Relaxed point defects in SnGe7Te8 (R3m)

Each is one defect in a periodic cell, named by the atoms that it adds and removes. Nearby atoms may have rearranged, and its site needn't be the most stable one. Unless it was free, the lattice is the bulk crystal's, which may come from another functional.

One Sn vacancy (Ge28Sn3Te32, charge -2), relaxed in r2SCAN+rVV10:
63
Lattice="-8.4153 -4.8586 7.2788 0 9.7171 7.2788 -8.4153 4.8586 -7.2788" pbc="T T T"
Te -8.415 7.12 -5.277
Ge -8.41 2.6 -3.763
Te -10.456 8.387 -1.729
Te -6.375 8.386 -1.732
Te -8.414 12.024 -1.677
Te -12.638 4.661 -1.619
Te -8.416 4.708 -1.64
Te -4.191 4.661 -1.619
Ge -12.725 0.189 -0.141
Ge -4.101 0.191 -0.138
Ge -8.411 7.472 -0.107
Sn -8.41 0.094 0.022
Ge -10.524 3.804 -0.039
Ge -6.297 3.804 -0.037
Te -12.616 2.269 1.978
Te -4.216 2.273 1.982
Te -14.744 5.854 1.974
Te -10.511 5.888 2.002
Te -6.32 5.886 2.003
Te -2.084 5.855 1.974
Te -8.416 9.589 1.981
Te -10.531 13.24 1.98
Te -6.293 13.237 1.989
Te -8.415 2.342 2.093
Te -12.623 9.638 2.09
Te -4.206 9.641 2.092
Ge -14.754 1.349 3.544
Ge -2.068 1.355 3.548
Ge -8.413 -2.275 3.646
Ge -10.532 1.389 3.618
Ge -6.289 1.388 3.619
Ge -12.648 5.018 3.577
Ge -8.408 4.978 3.618
Ge -4.175 5.018 3.577
Ge -10.517 8.71 3.62
Ge -6.303 8.709 3.621
Ge -12.577 -2.391 3.68
Ge -4.239 -2.396 3.68
Te -10.59 10.821 5.549
Te -6.244 10.821 5.544
Te -8.416 -0.14 5.625
Te -10.454 3.523 5.564
Te -6.379 3.53 5.558
Te -12.636 7.144 5.635
Te -4.2 7.146 5.634
Te -14.801 10.775 5.61
Te -2.031 10.774 5.615
Te -8.416 7.094 5.667
Ge -10.48 -1.116 7.238
Ge -6.338 -1.113 7.238
Ge -8.41 2.608 7.218
Sn -12.616 2.511 7.296
Sn -4.208 2.511 7.291
Ge -14.786 6.314 7.257
Ge -10.535 6.266 7.287
Ge -6.289 6.269 7.289
Ge -2.035 6.317 7.254
Te -8.416 4.701 9.262
Te -10.525 8.318 9.294
Te -6.306 8.321 9.297
Ge -8.406 -0.003 10.89
Ge -10.475 3.886 10.995
Ge -6.344 3.887 10.99

One Sn vacancy (Ge28Sn3Te32, charge +2), relaxed in r2SCAN+rVV10:
63
Lattice="-8.4153 -4.8586 7.2788 0 9.7171 7.2788 -8.4153 4.8586 -7.2788" pbc="T T T"
Te -8.393 7.199 -5.166
Ge -8.375 2.593 -3.653
Te -10.45 8.372 -1.704
Te -6.407 8.381 -1.724
Te -4.147 4.585 -1.581
Te -12.626 4.663 -1.643
Te -8.398 4.673 -1.624
Te -8.45 12.088 -1.631
Sn -8.494 0.094 0.003
Ge -12.646 0.157 -0.029
Ge -10.501 3.798 -0.002
Ge -6.305 3.783 0.015
Ge -8.409 7.465 -0.038
Ge -4.471 0.108 0.235
Te -12.609 2.263 2.012
Te -14.74 5.896 2.016
Te -10.513 5.891 2.005
Te -6.321 5.907 2.029
Te -2.106 5.942 2.035
Te -8.425 9.561 1.998
Te -4.236 9.592 1.983
Te -10.466 13.211 1.968
Te -6.244 13.178 2.043
Te -8.415 2.341 2.088
Te -4.227 2.288 2.08
Te -12.631 9.626 2.062
Ge -8.431 -2.303 3.57
Ge -4.132 -2.244 3.581
Ge -14.675 1.339 3.638
Ge -10.509 1.362 3.625
Ge -12.603 5.004 3.615
Ge -8.422 4.973 3.608
Ge -10.514 8.656 3.601
Ge -6.331 8.656 3.596
Ge -4.245 12.129 3.578
Ge -6.335 1.416 3.672
Ge -2.109 1.406 3.712
Ge -4.272 5.072 3.695
Te -10.462 3.515 5.54
Te -10.655 10.802 5.542
Te -8.434 -0.218 5.64
Te -6.352 3.541 5.559
Te -12.658 7.136 5.612
Te -8.416 7.109 5.599
Te -4.177 7.205 5.644
Te -14.699 10.824 5.564
Te -6.221 10.79 5.632
Te -8.612 -4.37 7.056
Ge -6.307 6.198 7.15
Sn -12.655 2.472 7.219
Ge -8.409 2.599 7.152
Ge -10.526 6.226 7.201
Ge -14.744 6.256 7.22
Ge -2.093 6.272 7.25
Ge -10.476 -1.085 7.315
Ge -6.302 -1.05 7.261
Sn -4.192 2.527 7.314
Te -8.392 4.668 9.142
Te -6.278 8.341 9.202
Te -10.523 8.295 9.266
Ge -10.505 3.643 10.613
Ge -6.305 3.794 10.816
Ge -8.379 0.276 10.988
